Relaxed structures: P63/mmc Co(0001) on F-43m GaP(111)A

9 cells of Co(0001) on 4 of GaP(111)A, with [2-1-10] along [10-1]; the film is strained by +3.9% and +3.9% in the plane and −4.3% along its normal. The learned potential PET-MAD placed the film on the substrate, for up to three pairs of terminations. DFT then relaxed up to 6 Å on each side of the interface, with the rest of the substrate held and the rest of the film rigid, and the same atoms of each slab alone.

The interface (54 Co, 32 Ga and 32 P atoms), relaxed in r2SCAN+rVV10:
118
Lattice="7.6854 0 0 3.8427 6.6558 0 0 0 48" pbc="T T F"
Ga 1.923 3.33 6.631
P 5.766 1.111 7.605
P 1.926 1.244 7.795
P 3.729 4.374 7.795
P 7.8 4.372 7.795
Ga 5.764 5.55 8.133
Ga 3.981 2.145 8.661
Ga 7.555 2.142 8.657
Ga 9.608 5.703 8.659
P 5.77 5.548 10.698
P 3.853 2.216 10.985
P 7.681 2.215 10.984
P 9.611 5.558 10.984
Ga 1.923 3.331 11.695
Ga 5.767 3.366 11.68
Ga 3.88 6.639 11.681
Ga 7.657 6.64 11.681
P 0 0 14.048
P 3.843 0 14.048
P 1.921 3.328 14.048
P 5.764 3.328 14.048
Ga 1.921 1.109 14.833
Ga 5.764 1.109 14.833
Ga 3.843 4.437 14.833
Ga 7.685 4.437 14.833
P 1.921 1.109 17.186
P 5.764 1.109 17.186
P 3.843 4.437 17.186
P 7.685 4.437 17.186
Ga 3.843 2.219 17.97
Ga 7.685 2.219 17.97
Ga 5.764 5.546 17.97
Ga 9.607 5.546 17.97
P 3.843 2.219 20.323
P 7.685 2.219 20.323
P 5.764 5.546 20.323
P 9.607 5.546 20.323
Ga 0 0 21.108
Ga 3.843 0 21.108
Ga 1.921 3.328 21.108
Ga 5.764 3.328 21.108
P 0 0 23.461
P 3.843 0 23.461
P 1.921 3.328 23.461
P 5.764 3.328 23.461
Ga 1.921 1.109 24.245
Ga 5.764 1.109 24.245
Ga 3.843 4.437 24.245
Ga 7.685 4.437 24.245
P 1.917 1.108 26.572
P 5.767 1.109 26.574
P 3.843 4.436 26.611
P 7.685 4.43 26.573
Ga 3.841 2.198 27.361
Ga 7.687 2.216 27.355
Ga 5.781 5.554 27.364
Ga 9.589 5.553 27.361
Ga 3.834 1.95 29.796
Ga 5.998 5.688 29.798
Ga 9.366 5.681 29.796
P 1.317 1.452 30.021
P 6.357 1.458 30.027
P 7.675 3.752 30.023
P 3.841 4.441 30.251
Co 7.681 0.715 31.744
Co 6.375 2.975 31.745
Co 8.98 2.972 31.738
Co 2.557 0.743 31.772
Co 5.117 0.741 31.77
Co 7.681 5.18 31.773
Co 3.835 2.983 31.978
Co 5.101 5.169 31.979
Co 10.261 5.166 31.978
Co 3.838 0.003 33.72
Co 7.683 2.223 33.651
Co 1.279 0.043 33.761
Co 6.401 0.042 33.761
Co 2.525 2.204 33.761
Co 5.154 2.203 33.761
Co 3.841 4.442 33.846
Co 6.436 4.422 33.761
Co 8.93 4.421 33.761
Co 7.68 0.744 35.735
Co 3.838 2.944 35.744
Co 6.401 2.959 35.735
Co 8.958 2.959 35.736
Co 5.134 5.188 35.745
Co 10.227 5.188 35.744
Co 2.571 0.735 35.755
Co 5.105 0.734 35.755
Co 7.681 5.195 35.755
Co 1.277 0.003 37.679
Co 3.838 0.003 37.679
Co 6.4 0.003 37.679
Co 2.558 2.221 37.679
Co 5.12 2.221 37.679
Co 7.681 2.221 37.679
Co 3.839 4.44 37.679
Co 6.4 4.44 37.679
Co 8.962 4.44 37.679
Co 2.558 0.742 39.595
Co 5.12 0.742 39.595
Co 7.681 0.742 39.595
Co 3.838 2.961 39.595
Co 6.4 2.961 39.595
Co 8.962 2.961 39.595
Co 5.12 5.18 39.595
Co 7.681 5.18 39.595
Co 10.243 5.18 39.595
Co 1.277 0.003 41.511
Co 3.838 0.003 41.511
Co 6.4 0.003 41.511
Co 2.558 2.221 41.511
Co 5.12 2.221 41.511
Co 7.681 2.221 41.511
Co 3.839 4.44 41.511
Co 6.4 4.44 41.511
Co 8.962 4.44 41.511

The slab of F-43m GaP(111)A alone (32 Ga and 32 P atoms), relaxed in r2SCAN+rVV10:
64
Lattice="7.6854 0 0 3.8427 6.6558 0 0 0 38.4" pbc="T T F"
Ga 1.923 3.33 7.563
P 5.766 1.111 8.538
P 1.926 1.244 8.728
P 3.729 4.374 8.728
P 7.8 4.372 8.727
Ga 5.764 5.55 9.066
Ga 3.981 2.145 9.594
Ga 7.555 2.142 9.59
Ga 9.608 5.703 9.592
P 5.77 5.548 11.63
P 3.853 2.216 11.918
P 7.681 2.215 11.917
P 9.611 5.558 11.917
Ga 1.923 3.331 12.628
Ga 5.767 3.366 12.613
Ga 3.88 6.639 12.614
Ga 7.657 6.64 12.614
P 0 0 14.981
P 3.843 0 14.981
P 1.921 3.328 14.981
P 5.764 3.328 14.981
Ga 1.921 1.109 15.765
Ga 5.764 1.109 15.765
Ga 3.843 4.437 15.765
Ga 7.685 4.437 15.765
P 1.921 1.109 18.119
P 5.764 1.109 18.119
P 3.843 4.437 18.119
P 7.685 4.437 18.119
Ga 3.843 2.219 18.903
Ga 7.685 2.219 18.903
Ga 5.764 5.546 18.903
Ga 9.607 5.546 18.903
P 3.843 2.219 21.256
P 7.685 2.219 21.256
P 5.764 5.546 21.256
P 9.607 5.546 21.256
Ga 0 0 22.041
Ga 3.843 0 22.041
Ga 1.921 3.328 22.041
Ga 5.764 3.328 22.041
P 0 0 24.394
P 3.843 0 24.394
P 1.921 3.328 24.394
P 5.764 3.328 24.394
Ga 1.921 1.109 25.178
Ga 5.764 1.109 25.178
Ga 3.843 4.437 25.178
Ga 7.685 4.437 25.178
P 1.911 1.104 27.528
P 5.772 1.104 27.528
P 3.842 4.448 27.528
P 7.685 4.437 27.539
Ga 3.841 2.219 28.265
Ga 7.684 2.209 28.364
Ga 5.755 5.551 28.364
Ga 9.614 5.552 28.364
P 3.839 2.217 30.672
P 7.682 1.971 30.754
Ga 5.904 3.408 30.823
Ga 9.461 3.409 30.822
P 5.548 5.667 30.754
P 9.818 5.669 30.754
Ga 7.683 6.49 30.822

The strained slab of P63/mmc Co(0001) alone (54 Co atoms), relaxed in r2SCAN+rVV10:
54
Lattice="7.6854 0 0 3.8427 6.6558 0 0 0 23.04" pbc="T T F"
Co 2.559 0.742 6.681
Co 5.121 0.742 6.681
Co 7.682 0.742 6.681
Co 3.84 2.961 6.681
Co 6.401 2.961 6.681
Co 8.963 2.961 6.681
Co 5.121 5.18 6.681
Co 7.682 5.18 6.681
Co 10.244 5.18 6.681
Co 1.277 0.003 8.551
Co 3.839 0.003 8.551
Co 6.401 0.003 8.551
Co 2.558 2.221 8.551
Co 5.12 2.221 8.551
Co 7.682 2.221 8.551
Co 3.839 4.44 8.551
Co 6.401 4.44 8.551
Co 8.963 4.44 8.551
Co 2.557 0.741 10.557
Co 5.119 0.741 10.557
Co 7.68 0.741 10.557
Co 3.837 2.96 10.557
Co 6.399 2.96 10.557
Co 8.961 2.96 10.557
Co 5.119 5.178 10.557
Co 7.68 5.178 10.557
Co 10.242 5.178 10.557
Co 1.277 0.002 12.478
Co 3.839 0.002 12.478
Co 6.401 0.002 12.478
Co 2.558 2.221 12.478
Co 5.12 2.221 12.478
Co 7.681 2.221 12.478
Co 3.839 4.44 12.478
Co 6.401 4.44 12.478
Co 8.962 4.44 12.478
Co 2.558 0.742 14.394
Co 5.12 0.742 14.394
Co 7.682 0.742 14.394
Co 3.839 2.961 14.394
Co 6.401 2.961 14.394
Co 8.962 2.961 14.394
Co 5.12 5.179 14.394
Co 7.682 5.179 14.394
Co 10.243 5.179 14.394
Co 1.277 0.002 16.31
Co 3.839 0.002 16.31
Co 6.401 0.002 16.31
Co 2.558 2.221 16.31
Co 5.12 2.221 16.31
Co 7.681 2.221 16.31
Co 3.839 4.44 16.31
Co 6.401 4.44 16.31
Co 8.962 4.44 16.31

The interface (54 Co, 32 Ga and 32 P atoms), relaxed in r2SCAN+rVV10:
118
Lattice="7.6854 0 0 3.8427 6.6558 0 0 0 48" pbc="T T F"
P 1.968 1.134 6.577
P 5.723 1.132 6.576
P 3.847 4.384 6.573
Ga 7.689 1.789 7.593
Ga 3.846 2.219 7.572
Ga 5.399 5.758 7.588
Ga 9.983 5.757 7.591
P 3.846 2.219 9.931
P 7.688 2.243 9.912
P 5.787 5.536 9.911
P 9.59 5.536 9.91
Ga 0.003 0.001 10.703
Ga 3.846 0.019 10.697
Ga 1.941 3.321 10.698
Ga 5.75 3.321 10.698
P 0 0 13.059
P 3.843 0 13.059
P 1.921 3.328 13.059
P 5.764 3.328 13.059
Ga 1.921 1.109 13.844
Ga 5.764 1.109 13.844
Ga 3.843 4.437 13.844
Ga 7.685 4.437 13.844
P 1.921 1.109 16.197
P 5.764 1.109 16.197
P 3.843 4.437 16.197
P 7.685 4.437 16.197
Ga 3.843 2.219 16.981
Ga 7.685 2.219 16.981
Ga 5.764 5.546 16.981
Ga 9.607 5.546 16.981
P 3.843 2.219 19.335
P 7.685 2.219 19.335
P 5.764 5.546 19.335
P 9.607 5.546 19.335
Ga 0 0 20.119
Ga 3.843 0 20.119
Ga 1.921 3.328 20.119
Ga 5.764 3.328 20.119
P 0 0 22.472
P 3.843 0 22.472
P 1.921 3.328 22.472
P 5.764 3.328 22.472
Ga 1.921 1.109 23.256
Ga 5.764 1.109 23.256
Ga 3.843 4.437 23.256
Ga 7.685 4.437 23.256
P 1.922 1.11 25.606
P 5.78 1.17 25.589
P 3.903 4.421 25.589
P 7.729 4.462 25.602
Ga 9.704 5.603 26.241
Ga 3.829 2.211 26.4
Ga 7.711 2.244 26.392
Ga 5.798 5.555 26.392
P 9.213 5.32 28.487
P 3.776 2.181 28.735
P 7.556 2.196 28.737
P 5.678 5.447 28.737
Ga 9.511 3.193 29.656
Ga 5.655 3.266 29.732
Ga 7.518 6.642 29.655
Ga 0.514 0.298 29.882
P 9.953 5.75 30.447
Co 3.5 2.025 31.815
Co 6.04 2.001 31.902
Co 8.614 2.012 31.873
Co 4.749 4.236 31.902
Co 7.308 4.223 31.89
Co 9.87 4.155 31.87
Co 6.046 6.46 31.873
Co 8.53 6.476 31.87
Co 11.197 6.468 32.005
Co 2.219 1.285 33.738
Co 4.743 1.28 33.773
Co 7.337 1.311 33.822
Co 3.477 3.474 33.773
Co 6.043 3.493 33.776
Co 8.584 3.491 33.785
Co 4.8 5.704 33.822
Co 7.312 5.694 33.785
Co 9.865 5.699 33.813
Co 3.484 2.015 35.788
Co 6.039 2.016 35.783
Co 8.617 2.011 35.788
Co 4.762 4.228 35.784
Co 7.324 4.232 35.783
Co 9.893 4.231 35.776
Co 6.047 6.462 35.788
Co 8.607 6.458 35.776
Co 11.168 6.451 35.776
Co 2.203 1.276 37.716
Co 4.764 1.276 37.716
Co 7.326 1.276 37.716
Co 3.483 3.494 37.716
Co 6.045 3.494 37.716
Co 8.607 3.494 37.716
Co 4.764 5.713 37.716
Co 7.326 5.713 37.716
Co 9.888 5.713 37.716
Co 3.483 2.015 39.632
Co 6.045 2.015 39.632
Co 8.607 2.015 39.632
Co 4.764 4.234 39.632
Co 7.326 4.234 39.632
Co 9.888 4.234 39.632
Co 6.045 6.452 39.632
Co 8.607 6.452 39.632
Co 11.169 6.452 39.632
Co 2.203 1.276 41.548
Co 4.764 1.276 41.548
Co 7.326 1.276 41.548
Co 3.483 3.494 41.548
Co 6.045 3.494 41.548
Co 8.607 3.494 41.548
Co 4.764 5.713 41.548
Co 7.326 5.713 41.548
Co 9.888 5.713 41.548

The slab of F-43m GaP(111)A alone (32 Ga and 32 P atoms), relaxed in r2SCAN+rVV10:
64
Lattice="7.6854 0 0 3.8427 6.6558 0 0 0 38.4" pbc="T T F"
P 1.968 1.134 6.878
P 5.723 1.132 6.877
P 3.847 4.384 6.874
Ga 7.689 1.789 7.893
Ga 3.846 2.219 7.873
Ga 5.399 5.758 7.889
Ga 9.983 5.757 7.892
P 3.846 2.219 10.232
P 7.688 2.243 10.213
P 5.787 5.536 10.212
P 9.59 5.536 10.211
Ga 0.003 0.001 11.004
Ga 3.846 0.019 10.998
Ga 1.941 3.321 10.999
Ga 5.75 3.321 10.999
P 0 0 13.36
P 3.843 0 13.36
P 1.921 3.328 13.36
P 5.764 3.328 13.36
Ga 1.921 1.109 14.145
Ga 5.764 1.109 14.145
Ga 3.843 4.437 14.145
Ga 7.685 4.437 14.145
P 1.921 1.109 16.498
P 5.764 1.109 16.498
P 3.843 4.437 16.498
P 7.685 4.437 16.498
Ga 3.843 2.219 17.282
Ga 7.685 2.219 17.282
Ga 5.764 5.546 17.282
Ga 9.607 5.546 17.282
P 3.843 2.219 19.636
P 7.685 2.219 19.636
P 5.764 5.546 19.636
P 9.607 5.546 19.636
Ga 0 0 20.42
Ga 3.843 0 20.42
Ga 1.921 3.328 20.42
Ga 5.764 3.328 20.42
P 0 0 22.773
P 3.843 0 22.773
P 1.921 3.328 22.773
P 5.764 3.328 22.773
Ga 1.921 1.109 23.557
Ga 5.764 1.109 23.557
Ga 3.843 4.437 23.557
Ga 7.685 4.437 23.557
P 5.762 1.046 25.924
P 1.919 1.109 25.881
P 3.785 4.469 25.924
P 7.739 4.469 25.924
Ga 3.859 2.229 26.595
Ga 7.665 2.229 26.595
Ga 5.762 5.526 26.595
Ga 9.605 5.546 27.008
P 3.822 2.21 28.929
P 7.699 2.21 28.929
P 5.761 5.567 28.929
Ga 5.76 3.329 29.179
P 9.604 5.548 29.572
Ga 0.216 0.128 30.036
Ga 3.62 0.128 30.036
Ga 1.918 3.076 30.036
P 1.918 1.11 31.553
